Relaxed crystal structures

WFeGe (F-43m), relaxed in r2SCAN+rVV10:
{"group": "F-43m", "cell": {"a": 5.575}, "sites": [["W", "4a", 0, 0, 0], ["Ge", "4b", 0.5, 0.5, 0.5], ["Fe", "4c", 0.25, 0.25, 0.25]]}

WFeGe (F-43m), relaxed in rev-vdW-DF2:
{"group": "F-43m", "cell": {"a": 5.603}, "sites": [["W", "4a", 0, 0, 0], ["Ge", "4b", 0.5, 0.5, 0.5], ["Fe", "4c", 0.25, 0.25, 0.25]]}

WSeS (P63mc), relaxed in r2SCAN+rVV10:
{"group": "P6_3mc", "cell": {"a": 3.233, "c": 12.792}, "sites": [["W", "2b", "1/3", "2/3", 0.25], ["S", "2b", "1/3", "2/3", 0.6305], ["Se", "2b", "1/3", "2/3", 0.8829]]}

CrWS4 (P-6m2), relaxed in r2SCAN+rVV10:
{"group": "P-6m2", "cell": {"a": 3.149, "c": 12.302}, "sites": [["W", "1a", 0, 0, 0], ["Cr", "1d", "1/3", "2/3", 0.5], ["S", "2h", "1/3", "2/3", 0.1276], ["S", "2g", 0, 0, 0.3825]]}
